Relaxed point defects in Ta2Co3Rh3 (Im-3m)

Each is one defect in a periodic cell, named by the atoms that it adds and removes. Nearby atoms may have rearranged, and its site needn't be the most stable one. Unless it was free, the lattice is the bulk crystal's, which may come from another functional.

One interstitial H atom (Co12HRh12Ta8, net moment 11.9 μB), relaxed in r2SCAN with the lattice free:
33
Lattice="-7.541 0 0 -7.541 -7.541 0 -7.541 0 7.541" pbc="T T T"
Rh -11.31 -5.655 0.003
Co -7.54 -5.698 0.003
Rh -9.426 -3.771 0.003
Rh -5.653 -3.771 0.003
Rh -3.769 -1.887 0.003
Co -7.54 -1.845 0.003
H -7.54 -0.001 0.003
Co -5.696 -0.001 0.003
Co -1.843 -0.001 0.003
Co -7.54 -0.001 1.847
Ta -13.196 -5.657 1.887
Ta -9.424 -5.657 1.887
Rh -7.54 -3.771 1.889
Ta -9.424 -1.885 1.887
Ta -5.655 -1.885 1.887
Rh -3.769 -0.001 1.889
Co -11.31 -3.771 1.954
Rh -15.081 -5.655 3.773
Co -11.31 -5.59 3.773
Co -13.13 -3.771 3.773
Co -9.491 -3.771 3.773
Co -11.31 -1.952 3.773
Rh -7.54 -1.887 3.773
Rh -9.426 -0.001 3.773
Rh -5.653 -0.001 3.773
Co -11.31 -3.771 5.592
Ta -16.965 -5.657 5.659
Ta -13.196 -5.657 5.659
Rh -15.081 -3.771 5.657
Ta -13.196 -1.885 5.659
Ta -9.424 -1.885 5.659
Rh -11.31 -0.001 5.657
Co -7.54 -0.001 5.7
